Relaxed structures from a DFT study of Si at the Σ11 (113)[1-10] symmetric tilt grain boundary in fcc Al

They can include metastable forms and reference structures, such as a clean host or a free molecule. Learned potentials proposed many of the starting structures, and made any amorphous part.

A periodic cell (153 Al and 1 Si atoms), relaxed in r2SCAN with the first 21 atoms held:
154
Lattice="9.8863 4.6841 0 0 9.3683 0 0 0 26.8784" pbc="T T T"
Al 2.118 2.366 0
Al 4.943 2.366 0
Al 0.706 7.05 0
Al 3.531 7.05 0
Al 6.355 7.05 0
Al 9.18 7.05 0
Al 7.768 11.734 0
Al 2.118 4.904 1.335
Al 4.943 4.904 1.335
Al 7.768 4.904 1.335
Al 0.706 9.588 1.335
Al 3.531 9.588 1.335
Al 6.355 9.588 1.335
Al 9.18 9.588 1.335
Al 2.118 4.904 25.543
Al 4.943 4.904 25.543
Al 7.768 4.904 25.543
Al 0.706 9.588 25.543
Al 3.531 9.588 25.543
Al 6.355 9.588 25.543
Al 9.18 9.588 25.543
Al 0.707 2.77 2.468
Al 3.532 2.771 2.468
Al 2.12 7.454 2.468
Al 4.943 7.454 2.469
Al 7.767 7.455 2.468
Al 6.355 12.139 2.467
Al 9.18 12.138 2.467
Al 0.705 5.33 3.719
Al 3.531 5.33 3.718
Al 6.353 5.33 3.718
Al 9.18 5.33 3.72
Al 2.119 10.015 3.719
Al 4.943 10.015 3.719
Al 7.766 10.014 3.718
Al 2.119 3.195 4.902
Al 4.943 3.194 4.901
Al 0.707 7.88 4.904
Al 3.532 7.879 4.902
Al 6.355 7.879 4.901
Al 9.18 7.88 4.901
Al 7.767 12.562 4.901
Al 0.708 1.064 6.132
Al 2.119 5.747 6.129
Al 4.943 5.748 6.13
Al 7.769 5.749 6.132
Al 3.533 10.433 6.13
Al 6.356 10.432 6.131
Al 9.181 10.432 6.131
Al 0.706 3.616 7.32
Al 3.528 3.615 7.316
Al 6.35 3.616 7.319
Al 2.117 8.301 7.318
Al 4.942 8.3 7.319
Al 7.767 8.299 7.319
Al 9.176 12.982 7.319
Al 2.12 1.486 8.546
Al 0.706 6.168 8.546
Al 3.527 6.171 8.541
Al 6.353 6.167 8.545
Al 9.18 6.171 8.546
Al 4.937 10.855 8.547
Al 7.764 10.854 8.547
Al 2.123 4.038 9.723
Al 4.935 4.036 9.723
Al 7.762 4.036 9.733
Al 0.706 8.717 9.726
Al 3.529 8.722 9.727
Al 6.352 8.714 9.727
Al 9.182 8.72 9.732
Al 0.704 1.91 10.974
Al 3.533 1.934 10.987
Al 2.13 6.582 10.973
Al 4.931 6.585 10.972
Al 7.76 6.588 10.975
Al 6.355 11.28 10.974
Al 9.186 11.272 10.976
Al 0.739 4.455 12.111
Si 3.525 4.473 12.056
Al 6.311 4.453 12.113
Al 9.165 4.453 12.105
Al 2.112 9.144 12.098
Al 4.94 9.145 12.101
Al 7.772 9.14 12.107
Al 2.132 2.305 13.43
Al 0.721 6.991 13.429
Al 3.542 7.003 13.42
Al 6.366 6.991 13.432
Al 9.191 6.99 13.433
Al 4.957 11.671 13.434
Al 7.784 11.674 13.434
Al 3.556 4.453 14.677
Al 0.727 4.449 14.77
Al 6.381 4.447 14.77
Al 9.199 4.452 14.768
Al 2.141 9.141 14.765
Al 4.968 9.14 14.766
Al 7.794 9.136 14.768
Al 0.721 1.904 15.899
Al 3.547 1.917 15.887
Al 2.143 6.584 15.881
Al 4.954 6.583 15.883
Al 7.78 6.588 15.897
Al 6.374 11.271 15.898
Al 9.201 11.275 15.896
Al 2.147 4.031 17.134
Al 4.952 4.033 17.133
Al 0.726 8.712 17.148
Al 3.548 8.715 17.144
Al 6.37 8.711 17.147
Al 7.785 4.029 17.153
Al 9.2 8.711 17.153
Al 2.135 1.483 18.327
Al 0.724 6.165 18.326
Al 3.545 6.166 18.321
Al 6.368 6.165 18.326
Al 9.195 6.164 18.33
Al 7.782 10.85 18.329
Al 4.955 10.851 18.327
Al 0.722 3.611 19.553
Al 3.542 3.612 19.553
Al 6.362 3.613 19.552
Al 2.129 8.295 19.554
Al 4.953 8.295 19.554
Al 7.778 8.294 19.557
Al 9.192 12.978 19.558
Al 0.717 1.059 20.745
Al 2.131 5.744 20.745
Al 4.952 5.743 20.746
Al 7.777 5.743 20.745
Al 3.539 10.429 20.745
Al 6.365 10.428 20.746
Al 9.193 10.428 20.745
Al 2.125 3.189 21.973
Al 4.948 3.189 21.973
Al 0.713 7.873 21.975
Al 3.536 7.873 21.973
Al 6.361 7.872 21.974
Al 9.187 7.872 21.973
Al 7.774 12.558 21.973
Al 0.711 5.325 23.154
Al 3.533 5.325 23.156
Al 6.358 5.325 23.155
Al 9.183 5.325 23.154
Al 2.121 10.01 23.155
Al 4.945 10.009 23.156
Al 7.773 10.009 23.155
Al 0.709 2.766 24.409
Al 3.533 2.766 24.41
Al 2.121 7.45 24.41
Al 7.771 7.45 24.409
Al 4.946 7.45 24.41
Al 6.358 12.134 24.41
Al 9.183 12.134 24.409

A periodic cell (153 Al and 1 Si atoms), relaxed in r2SCAN with the first 21 atoms held:
154
Lattice="9.8863 4.6841 0 0 9.3683 0 0 0 26.8784" pbc="T T T"
Al 2.118 2.366 0
Al 4.943 2.366 0
Al 0.706 7.05 0
Al 3.531 7.05 0
Al 6.355 7.05 0
Al 9.18 7.05 0
Al 7.768 11.734 0
Al 2.118 4.904 1.335
Al 4.943 4.904 1.335
Al 7.768 4.904 1.335
Al 0.706 9.588 1.335
Al 3.531 9.588 1.335
Al 6.355 9.588 1.335
Al 9.18 9.588 1.335
Al 2.118 4.904 25.543
Al 4.943 4.904 25.543
Al 7.768 4.904 25.543
Al 0.706 9.588 25.543
Al 3.531 9.588 25.543
Al 6.355 9.588 25.543
Al 9.18 9.588 25.543
Al 0.707 2.77 2.467
Al 3.529 2.77 2.467
Al 2.12 7.455 2.467
Al 4.943 7.454 2.466
Al 7.768 7.454 2.468
Al 6.356 12.138 2.468
Al 9.181 12.139 2.465
Al 0.707 5.328 3.718
Al 3.53 5.328 3.717
Al 6.355 5.33 3.718
Al 9.18 5.33 3.719
Al 2.118 10.013 3.719
Al 4.941 10.012 3.719
Al 7.767 10.013 3.719
Al 2.116 3.194 4.899
Al 4.943 3.194 4.9
Al 0.708 7.877 4.899
Al 3.53 7.877 4.9
Al 6.356 7.877 4.902
Al 9.18 7.877 4.901
Al 7.769 12.562 4.901
Al 0.705 1.062 6.13
Al 2.119 5.746 6.13
Al 4.944 5.746 6.129
Al 7.771 5.748 6.133
Al 3.527 10.432 6.133
Al 6.355 10.429 6.13
Al 9.182 10.43 6.129
Al 0.702 3.609 7.317
Al 3.527 3.612 7.315
Al 6.355 3.616 7.315
Al 2.113 8.297 7.313
Al 4.936 8.298 7.314
Al 7.765 8.296 7.314
Al 9.178 12.982 7.313
Al 2.107 1.483 8.549
Al 0.705 6.17 8.541
Al 3.524 6.164 8.543
Al 6.353 6.168 8.542
Al 9.185 6.169 8.549
Al 7.769 10.849 8.543
Al 4.939 10.854 8.545
Al 2.111 4.027 9.718
Al 4.941 4.032 9.721
Al 7.768 4.033 9.722
Al 0.704 8.721 9.717
Al 3.523 8.719 9.724
Al 6.351 8.715 9.722
Al 9.181 8.708 9.717
Si 0.704 1.889 10.97
Al 3.508 1.909 10.969
Al 2.114 6.592 10.971
Al 4.945 6.593 10.97
Al 7.787 6.593 10.966
Al 6.35 11.274 10.969
Al 9.182 11.273 10.969
Al 0.7 4.421 12.082
Al 3.522 4.454 12.098
Al 6.354 4.459 12.098
Al 9.185 4.468 12.091
Al 4.934 9.144 12.099
Al 7.766 9.136 12.097
Al 2.101 9.158 12.092
Al 2.129 2.304 13.426
Al 0.717 6.987 13.424
Al 3.538 6.998 13.426
Al 6.366 6.994 13.426
Al 9.192 6.988 13.422
Al 4.954 11.679 13.429
Al 7.781 11.681 13.426
Al 0.727 4.453 14.749
Al 3.554 4.458 14.764
Al 6.377 4.458 14.763
Al 9.202 4.459 14.758
Al 2.137 9.145 14.756
Al 4.963 9.144 14.763
Al 7.787 9.143 14.763
Al 0.723 1.911 15.894
Al 3.545 1.913 15.894
Al 2.132 6.595 15.89
Al 4.957 6.597 15.893
Al 7.785 6.596 15.894
Al 6.371 11.281 15.894
Al 9.196 11.278 15.892
Al 2.134 4.035 17.144
Al 4.959 4.034 17.148
Al 7.787 4.033 17.147
Al 0.722 8.718 17.146
Al 3.545 8.719 17.145
Al 6.373 8.719 17.148
Al 9.199 8.719 17.145
Al 2.131 1.486 18.328
Al 0.718 6.17 18.327
Al 3.544 6.17 18.327
Al 6.37 6.17 18.329
Al 9.195 6.17 18.329
Al 4.955 10.855 18.328
Al 7.782 10.854 18.328
Al 0.716 3.614 19.556
Al 3.541 3.614 19.556
Al 6.366 3.613 19.557
Al 2.126 8.299 19.557
Al 4.953 8.299 19.557
Al 7.779 8.3 19.556
Al 9.191 12.984 19.556
Al 0.714 1.062 20.746
Al 2.127 5.746 20.746
Al 4.953 5.746 20.746
Al 7.778 5.746 20.746
Al 3.54 10.43 20.746
Al 6.365 10.43 20.746
Al 9.19 10.431 20.746
Al 2.124 3.19 21.975
Al 4.949 3.19 21.974
Al 0.712 7.876 21.975
Al 3.535 7.875 21.976
Al 6.362 7.874 21.974
Al 9.186 7.875 21.974
Al 7.774 12.559 21.974
Al 0.709 5.327 23.156
Al 3.534 5.326 23.156
Al 6.359 5.327 23.154
Al 9.183 5.327 23.155
Al 2.121 10.011 23.157
Al 4.945 10.011 23.155
Al 7.77 10.011 23.155
Al 0.708 2.766 24.41
Al 3.533 2.766 24.41
Al 2.121 7.451 24.41
Al 4.946 7.451 24.411
Al 7.77 7.451 24.41
Al 6.359 12.135 24.409
Al 9.183 12.135 24.41

A periodic cell (153 Al and 1 Si atoms), relaxed in r2SCAN with the first 21 atoms held:
154
Lattice="9.8863 4.6841 0 0 9.3683 0 0 0 26.8784" pbc="T T T"
Al 2.118 2.366 0
Al 4.943 2.366 0
Al 0.706 7.05 0
Al 3.531 7.05 0
Al 6.355 7.05 0
Al 9.18 7.05 0
Al 7.768 11.734 0
Al 2.118 4.904 1.335
Al 4.943 4.904 1.335
Al 7.768 4.904 1.335
Al 0.706 9.588 1.335
Al 3.531 9.588 1.335
Al 6.355 9.588 1.335
Al 9.18 9.588 1.335
Al 2.118 4.904 25.543
Al 4.943 4.904 25.543
Al 7.768 4.904 25.543
Al 0.706 9.588 25.543
Al 3.531 9.588 25.543
Al 6.355 9.588 25.543
Al 9.18 9.588 25.543
Al 0.707 2.769 2.467
Al 3.531 2.769 2.466
Al 2.119 7.453 2.467
Al 4.944 7.453 2.467
Al 7.767 7.453 2.468
Al 6.354 12.137 2.468
Al 9.181 12.138 2.467
Al 0.706 5.328 3.718
Al 3.529 5.328 3.719
Al 6.354 5.329 3.718
Al 9.179 5.328 3.718
Al 2.118 10.013 3.719
Al 4.941 10.013 3.718
Al 7.766 10.012 3.718
Al 2.119 3.193 4.899
Al 4.941 3.194 4.899
Al 0.706 7.878 4.9
Al 3.531 7.878 4.9
Al 6.355 7.877 4.899
Al 9.181 7.877 4.9
Al 7.767 12.562 4.901
Al 0.706 1.062 6.129
Al 2.12 5.745 6.13
Al 4.943 5.745 6.129
Al 7.768 5.746 6.128
Al 3.53 10.429 6.129
Al 6.355 10.428 6.129
Al 9.181 10.431 6.13
Al 0.703 3.611 7.316
Al 3.526 3.611 7.316
Al 6.352 3.612 7.316
Al 2.117 8.295 7.314
Al 4.939 8.295 7.315
Al 7.765 8.295 7.316
Al 9.178 12.98 7.316
Al 2.115 1.479 8.543
Al 0.704 6.165 8.545
Al 3.528 6.163 8.545
Al 6.354 6.164 8.544
Al 9.18 6.166 8.547
Al 4.937 10.85 8.547
Al 7.764 10.848 8.544
Al 2.114 4.028 9.729
Al 4.94 4.03 9.725
Al 7.767 4.032 9.724
Al 0.705 8.713 9.724
Al 3.526 8.712 9.724
Al 6.35 8.714 9.725
Al 9.176 8.714 9.725
Al 0.712 1.909 10.978
Al 3.523 1.905 10.976
Al 2.117 6.593 10.976
Al 4.939 6.585 10.975
Al 7.769 6.592 10.976
Al 6.351 11.275 10.976
Al 9.18 11.272 10.974
Al 3.518 4.449 12.11
Al 0.704 4.452 12.106
Al 6.349 4.455 12.105
Al 9.174 4.455 12.104
Al 4.937 9.139 12.103
Al 7.761 9.139 12.104
Al 2.113 9.154 12.107
Si 2.131 2.271 13.435
Al 0.719 7.001 13.433
Al 3.542 7 13.435
Al 6.38 6.994 13.436
Al 9.234 6.99 13.433
Al 4.914 11.672 13.435
Al 7.767 11.677 13.434
Al 0.737 4.455 14.761
Al 3.549 4.454 14.765
Al 6.379 4.459 14.77
Al 9.204 4.457 14.769
Al 4.965 9.143 14.769
Al 7.791 9.144 14.767
Al 2.143 9.157 14.765
Al 0.73 1.915 15.893
Al 3.541 1.913 15.895
Al 2.134 6.601 15.897
Al 4.958 6.594 15.898
Al 7.788 6.598 15.895
Al 6.369 11.282 15.898
Al 9.197 11.277 15.896
Al 2.137 4.035 17.147
Al 9.199 8.72 17.149
Al 4.962 4.035 17.152
Al 7.786 4.035 17.153
Al 0.726 8.718 17.153
Al 3.546 8.719 17.152
Al 6.371 8.721 17.15
Al 2.134 1.486 18.331
Al 0.72 6.17 18.329
Al 3.544 6.171 18.327
Al 6.37 6.17 18.329
Al 9.198 6.172 18.327
Al 4.955 10.857 18.327
Al 7.781 10.856 18.329
Al 0.719 3.614 19.558
Al 3.542 3.614 19.556
Al 6.366 3.615 19.558
Al 2.129 8.298 19.56
Al 4.954 8.299 19.558
Al 7.78 8.3 19.557
Al 9.191 12.982 19.559
Al 0.718 1.061 20.748
Al 2.128 5.745 20.746
Al 4.954 5.746 20.747
Al 7.78 5.746 20.748
Al 3.541 10.431 20.746
Al 6.365 10.432 20.747
Al 9.191 10.431 20.747
Al 2.125 3.19 21.977
Al 4.95 3.192 21.975
Al 0.712 7.876 21.976
Al 3.536 7.875 21.977
Al 6.364 7.874 21.976
Al 9.188 7.876 21.976
Al 7.774 12.559 21.977
Al 0.709 5.327 23.156
Al 3.534 5.327 23.155
Al 6.359 5.326 23.156
Al 9.185 5.327 23.157
Al 2.12 10.011 23.156
Al 4.946 10.011 23.156
Al 7.772 10.011 23.156
Al 0.709 2.767 24.411
Al 3.533 2.767 24.411
Al 7.773 7.45 24.41
Al 2.121 7.451 24.411
Al 4.946 7.45 24.411
Al 6.359 12.135 24.41
Al 9.183 12.134 24.41

A periodic cell (153 Al and 1 Si atoms), relaxed in r2SCAN with the first 21 atoms held:
154
Lattice="9.8863 4.6841 0 0 9.3683 0 0 0 26.8784" pbc="T T T"
Al 2.118 2.366 0
Al 4.943 2.366 0
Al 0.706 7.05 0
Al 3.531 7.05 0
Al 6.355 7.05 0
Al 9.18 7.05 0
Al 7.768 11.734 0
Al 2.118 4.904 1.335
Al 4.943 4.904 1.335
Al 7.768 4.904 1.335
Al 0.706 9.588 1.335
Al 3.531 9.588 1.335
Al 6.355 9.588 1.335
Al 9.18 9.588 1.335
Al 2.118 4.904 25.543
Al 4.943 4.904 25.543
Al 7.768 4.904 25.543
Al 0.706 9.588 25.543
Al 3.531 9.588 25.543
Al 6.355 9.588 25.543
Al 9.18 9.588 25.543
Al 0.708 2.77 2.468
Al 3.532 2.769 2.468
Al 2.121 7.453 2.469
Al 4.943 7.453 2.467
Al 7.77 7.453 2.467
Al 6.355 12.136 2.468
Al 9.181 12.138 2.47
Al 0.706 5.327 3.719
Al 3.529 5.329 3.718
Al 6.355 5.328 3.719
Al 9.181 5.328 3.72
Al 2.12 10.013 3.719
Al 4.942 10.011 3.719
Al 7.768 10.011 3.72
Al 2.119 3.193 4.903
Al 4.941 3.193 4.904
Al 0.709 7.877 4.902
Al 3.532 7.877 4.903
Al 6.357 7.875 4.9
Al 9.184 7.877 4.904
Al 7.769 12.559 4.901
Al 0.71 1.064 6.13
Al 2.118 5.745 6.131
Al 4.942 5.744 6.13
Al 7.771 5.746 6.128
Al 3.529 10.431 6.13
Al 6.354 10.429 6.127
Al 9.184 10.428 6.13
Al 0.712 3.616 7.321
Al 3.523 3.614 7.32
Al 6.354 3.612 7.315
Al 2.118 8.3 7.317
Al 4.937 8.293 7.316
Al 7.767 8.296 7.314
Al 9.184 12.978 7.316
Al 2.119 1.499 8.543
Al 0.713 6.156 8.543
Al 3.522 6.157 8.543
Al 6.352 6.163 8.539
Al 9.181 6.167 8.541
Al 7.769 10.847 8.539
Al 4.939 10.853 8.541
Si 2.118 4.038 9.694
Al 4.929 4.027 9.72
Al 7.764 4.028 9.72
Al 0.708 8.716 9.717
Al 3.528 8.716 9.718
Al 6.358 8.714 9.72
Al 9.194 8.712 9.718
Al 0.713 1.91 10.96
Al 3.525 1.912 10.96
Al 2.118 6.584 10.964
Al 4.94 6.585 10.964
Al 7.768 6.589 10.966
Al 6.357 11.274 10.967
Al 9.186 11.27 10.964
Al 3.51 4.449 12.078
Al 0.72 4.452 12.079
Al 6.348 4.453 12.097
Al 9.18 4.459 12.095
Al 2.115 9.138 12.096
Al 4.937 9.142 12.094
Al 7.769 9.137 12.096
Al 2.131 2.315 13.418
Al 0.718 6.992 13.425
Al 3.541 6.992 13.425
Al 6.364 6.99 13.427
Al 9.192 6.996 13.427
Al 4.954 11.68 13.425
Al 7.781 11.677 13.426
Al 0.725 4.458 14.755
Al 3.553 4.458 14.754
Al 6.378 4.459 14.761
Al 9.201 4.457 14.761
Al 2.138 9.143 14.76
Al 4.962 9.141 14.76
Al 7.786 9.142 14.762
Al 0.723 1.912 15.892
Al 3.543 1.912 15.892
Al 2.133 6.594 15.891
Al 4.958 6.595 15.892
Al 7.784 6.594 15.892
Al 6.37 11.28 15.891
Al 9.196 11.28 15.893
Al 2.134 4.035 17.143
Al 4.959 4.035 17.144
Al 7.784 4.034 17.147
Al 0.722 8.719 17.148
Al 3.546 8.718 17.147
Al 6.371 8.718 17.147
Al 9.198 8.718 17.146
Al 2.129 1.488 18.328
Al 0.719 6.171 18.328
Al 3.543 6.171 18.328
Al 6.368 6.17 18.328
Al 9.195 6.171 18.327
Al 4.954 10.856 18.327
Al 7.782 10.855 18.328
Al 0.716 3.614 19.555
Al 3.54 3.615 19.555
Al 6.365 3.616 19.556
Al 2.128 8.3 19.557
Al 4.952 8.298 19.557
Al 7.778 8.299 19.556
Al 9.19 12.984 19.557
Al 0.716 1.064 20.745
Al 2.127 5.746 20.745
Al 4.952 5.746 20.746
Al 7.777 5.747 20.746
Al 3.539 10.431 20.746
Al 6.364 10.431 20.746
Al 9.19 10.431 20.745
Al 2.123 3.191 21.975
Al 4.948 3.191 21.976
Al 0.712 7.875 21.975
Al 3.536 7.875 21.975
Al 6.362 7.875 21.974
Al 9.186 7.876 21.973
Al 7.774 12.559 21.974
Al 0.709 5.327 23.155
Al 3.534 5.327 23.157
Al 6.358 5.327 23.156
Al 9.183 5.328 23.155
Al 2.121 10.011 23.155
Al 4.946 10.011 23.156
Al 7.771 10.011 23.155
Al 0.709 2.767 24.409
Al 3.533 2.766 24.411
Al 2.12 7.451 24.411
Al 4.946 7.451 24.411
Al 7.771 7.451 24.41
Al 6.357 12.135 24.41
Al 9.183 12.134 24.408

A periodic cell (154 Al and 1 Si atoms), relaxed in r2SCAN with the first 21 atoms held:
155
Lattice="9.8863 4.6841 0 0 9.3683 0 0 0 26.8784" pbc="T T T"
Al 2.118 2.366 0
Al 4.943 2.366 0
Al 0.706 7.05 0
Al 3.531 7.05 0
Al 6.355 7.05 0
Al 9.18 7.05 0
Al 7.768 11.734 0
Al 2.118 4.904 1.335
Al 4.943 4.904 1.335
Al 7.768 4.904 1.335
Al 0.706 9.588 1.335
Al 3.531 9.588 1.335
Al 6.355 9.588 1.335
Al 9.18 9.588 1.335
Al 2.118 4.904 25.543
Al 4.943 4.904 25.543
Al 7.768 4.904 25.543
Al 0.706 9.588 25.543
Al 3.531 9.588 25.543
Al 6.355 9.588 25.543
Al 9.18 9.588 25.543
Al 0.707 2.771 2.455
Al 3.527 2.77 2.455
Al 2.121 7.457 2.455
Al 4.943 7.454 2.456
Al 7.769 7.454 2.454
Al 6.356 12.139 2.455
Al 9.181 12.139 2.456
Al 0.706 5.332 3.702
Al 3.531 5.333 3.704
Al 6.355 5.331 3.703
Al 9.181 5.331 3.706
Al 2.117 10.016 3.705
Al 4.942 10.015 3.701
Al 7.769 10.019 3.704
Al 2.118 3.196 4.878
Al 4.938 3.195 4.875
Al 0.707 7.881 4.875
Al 3.533 7.882 4.875
Al 6.36 7.879 4.873
Al 9.184 7.88 4.878
Al 7.769 12.567 4.875
Al 0.71 1.07 6.106
Al 2.12 5.752 6.099
Al 4.948 5.752 6.1
Al 7.772 5.751 6.106
Al 3.53 10.435 6.102
Al 6.357 10.438 6.1
Al 9.182 10.435 6.101
Al 0.705 3.615 7.287
Al 3.525 3.617 7.284
Al 6.344 3.619 7.268
Al 2.117 8.3 7.276
Al 4.953 8.304 7.266
Al 7.773 8.3 7.287
Al 9.18 12.986 7.28
Al 2.117 1.488 8.518
Al 0.705 6.164 8.496
Al 3.533 6.166 8.495
Al 6.354 6.184 8.511
Al 9.18 6.173 8.521
Al 4.942 10.869 8.514
Al 7.764 10.854 8.497
Al 7.726 4.039 9.627
Al 3.57 8.724 9.622
Al 2.113 4.021 9.691
Al 4.93 4.052 9.688
Al 0.706 8.718 9.672
Al 6.368 8.737 9.688
Al 9.182 8.711 9.693
Al 2.115 6.565 10.891
Al 4.95 6.643 10.935
Al 6.349 11.326 10.937
Al 9.182 11.256 10.896
Al 0.701 1.888 10.973
Al 3.532 1.93 10.963
Al 7.767 6.617 10.965
Al 9.015 4.327 11.966
Al 2.289 8.993 11.957
Al 0.705 4.509 12.067
Al 3.564 4.545 12.065
Al 6.323 4.497 12.09
Al 4.976 9.179 12.091
Al 7.734 9.234 12.066
Si 0.726 0.737 13.444
Al 2.269 2.646 13.44
Al 0.719 6.975 13.436
Al 3.563 7.004 13.433
Al 6.345 7.023 13.436
Al 9.056 7.326 13.423
Al 4.98 11.707 13.435
Al 7.76 11.689 13.433
Al 0.718 4.509 14.804
Al 3.578 4.548 14.809
Al 6.333 4.498 14.78
Al 4.996 9.181 14.78
Al 7.754 9.232 14.804
Al 9.02 4.316 14.911
Al 2.31 8.997 14.915
Al 0.719 1.891 15.897
Al 3.549 1.934 15.91
Al 4.959 6.647 15.937
Al 7.779 6.62 15.903
Al 6.364 11.329 15.936
Al 2.124 6.57 15.978
Al 9.193 11.256 15.981
Al 2.127 4.025 17.183
Al 4.941 4.053 17.188
Al 0.717 8.719 17.202
Al 6.381 8.739 17.186
Al 9.193 8.708 17.183
Al 7.74 4.04 17.254
Al 3.582 8.725 17.255
Al 2.129 1.489 18.354
Al 0.716 6.166 18.378
Al 3.542 6.169 18.378
Al 6.366 6.188 18.362
Al 9.191 6.173 18.353
Al 4.956 10.871 18.362
Al 7.773 10.855 18.378
Al 0.711 3.614 19.589
Al 3.534 3.617 19.587
Al 6.352 3.617 19.607
Al 2.124 8.3 19.596
Al 4.962 8.302 19.606
Al 7.78 8.302 19.59
Al 9.189 12.984 19.594
Al 0.714 1.067 20.769
Al 2.128 5.748 20.777
Al 4.954 5.75 20.775
Al 7.779 5.75 20.771
Al 3.538 10.434 20.772
Al 6.364 10.432 20.776
Al 9.187 10.432 20.774
Al 2.121 3.192 21.998
Al 4.942 3.191 22.001
Al 0.707 7.877 22.002
Al 3.535 7.878 22
Al 6.366 7.877 22.003
Al 9.185 7.876 21.999
Al 7.773 12.562 21.999
Al 0.709 5.329 23.172
Al 3.533 5.328 23.17
Al 6.36 5.33 23.171
Al 9.183 5.33 23.167
Al 2.12 10.016 23.168
Al 4.946 10.014 23.171
Al 7.771 10.013 23.172
Al 0.706 2.767 24.423
Al 3.532 2.768 24.422
Al 2.118 7.451 24.422
Al 4.947 7.452 24.421
Al 7.771 7.451 24.421
Al 6.356 12.135 24.422
Al 9.182 12.139 24.423

A periodic cell (154 Al and 1 Si atoms), relaxed in r2SCAN with the first 21 atoms held:
155
Lattice="9.8863 4.6841 0 0 9.3683 0 0 0 26.8784" pbc="T T T"
Al 2.118 2.366 0
Al 4.943 2.366 0
Al 0.706 7.05 0
Al 3.531 7.05 0
Al 6.355 7.05 0
Al 9.18 7.05 0
Al 7.768 11.734 0
Al 2.118 4.904 1.335
Al 4.943 4.904 1.335
Al 7.768 4.904 1.335
Al 0.706 9.588 1.335
Al 3.531 9.588 1.335
Al 6.355 9.588 1.335
Al 9.18 9.588 1.335
Al 2.118 4.904 25.543
Al 4.943 4.904 25.543
Al 7.768 4.904 25.543
Al 0.706 9.588 25.543
Al 3.531 9.588 25.543
Al 6.355 9.588 25.543
Al 9.18 9.588 25.543
Al 0.694 2.771 2.455
Al 3.521 2.772 2.457
Al 2.105 7.456 2.456
Al 4.932 7.456 2.451
Al 7.76 7.457 2.456
Al 6.345 12.139 2.457
Al 9.17 12.141 2.457
Al 0.684 5.336 3.704
Al 3.512 5.333 3.7
Al 6.339 5.334 3.707
Al 9.164 5.334 3.708
Al 2.097 10.018 3.703
Al 4.925 10.021 3.704
Al 7.749 10.02 3.701
Al 2.088 3.196 4.872
Al 4.921 3.205 4.883
Al 0.677 7.886 4.88
Al 3.508 7.882 4.866
Al 6.329 7.886 4.877
Al 9.154 7.881 4.882
Al 7.74 12.572 4.881
Al 0.671 1.065 6.112
Al 2.084 5.753 6.091
Al 4.909 5.755 6.1
Al 7.737 5.758 6.112
Al 3.494 10.447 6.104
Al 6.318 10.446 6.102
Al 9.147 10.445 6.103
Al 0.657 3.611 7.283
Al 3.472 3.627 7.271
Al 6.324 3.636 7.316
Al 2.096 8.308 7.254
Al 4.899 8.31 7.28
Al 7.721 8.307 7.281
Al 9.12 12.992 7.303
Al 2.062 1.509 8.534
Al 0.667 6.161 8.486
Al 3.467 6.183 8.507
Al 6.284 6.178 8.497
Al 9.127 6.16 8.531
Al 4.882 10.881 8.503
Al 7.711 10.881 8.491
Al 4.836 4.052 9.638
Al 0.708 8.731 9.576
Al 2.024 4.021 9.701
Al 3.496 8.747 9.689
Al 9.126 8.689 9.668
Al 6.29 8.777 9.66
Al 7.718 4.096 9.839
Al 7.612 6.729 10.832
Al 9.096 11.162 10.826
Al 2.044 6.638 10.941
Al 4.833 6.624 10.934
Al 6.308 11.297 10.932
Al 3.481 1.954 10.957
Al 0.579 1.835 11.055
Si 9.783 13.24 11.953
Al 5.891 4.362 12.064
Al 0.617 4.498 12.079
Al 3.298 4.49 12.104
Al 4.968 9.175 12.079
Al 7.716 9.205 12.107
Al 2.286 9.18 12.153
Al 8.074 5.213 12.873
Al 3.587 6.994 13.45
Al 6.333 7.132 13.439
Al 7.821 11.699 13.434
Al 2.142 2.304 13.468
Al 4.935 11.615 13.471
Al 0.847 6.87 13.567
Al 9.294 7.316 13.566
Al 6.409 4.412 14.798
Al 0.843 4.481 14.844
Al 3.636 4.456 14.768
Al 2.22 9.135 14.827
Al 5.002 9.16 14.8
Al 7.815 9.203 14.816
Al 9.38 13.721 14.899
Al 3.588 1.92 15.943
Al 5.022 6.59 15.915
Al 7.841 6.571 15.886
Al 6.41 11.288 15.944
Al 0.78 1.903 15.952
Al 2.216 6.594 15.984
Al 9.247 11.252 15.975
Al 2.194 4.029 17.196
Al 5.004 4.037 17.196
Al 7.838 4.031 17.195
Al 0.799 8.704 17.245
Al 3.611 8.717 17.195
Al 6.422 8.707 17.178
Al 9.241 8.703 17.186
Al 2.18 1.483 18.375
Al 0.764 6.155 18.381
Al 3.6 6.168 18.377
Al 6.418 6.169 18.352
Al 9.233 6.166 18.362
Al 4.999 10.849 18.367
Al 7.822 10.845 18.369
Al 0.752 3.609 19.588
Al 3.583 3.609 19.593
Al 6.402 3.613 19.587
Al 2.177 8.29 19.606
Al 4.997 8.296 19.591
Al 7.814 8.295 19.589
Al 9.224 12.975 19.593
Al 0.745 1.058 20.774
Al 2.161 5.739 20.776
Al 4.99 5.744 20.776
Al 7.809 5.745 20.771
Al 3.573 10.426 20.775
Al 6.394 10.429 20.773
Al 9.218 10.429 20.776
Al 2.146 3.186 21.996
Al 4.974 3.19 21.996
Al 0.735 7.872 22
Al 3.565 7.872 22.001
Al 6.386 7.872 21.997
Al 9.209 7.873 21.995
Al 7.795 12.557 21.998
Al 0.724 5.326 23.17
Al 3.551 5.327 23.171
Al 6.377 5.327 23.169
Al 9.199 5.328 23.17
Al 2.139 10.01 23.171
Al 4.963 10.012 23.171
Al 7.787 10.012 23.172
Al 0.718 2.766 24.42
Al 3.542 2.766 24.42
Al 4.955 7.449 24.42
Al 7.779 7.449 24.421
Al 2.131 7.451 24.421
Al 6.369 12.136 24.422
Al 9.19 12.133 24.422
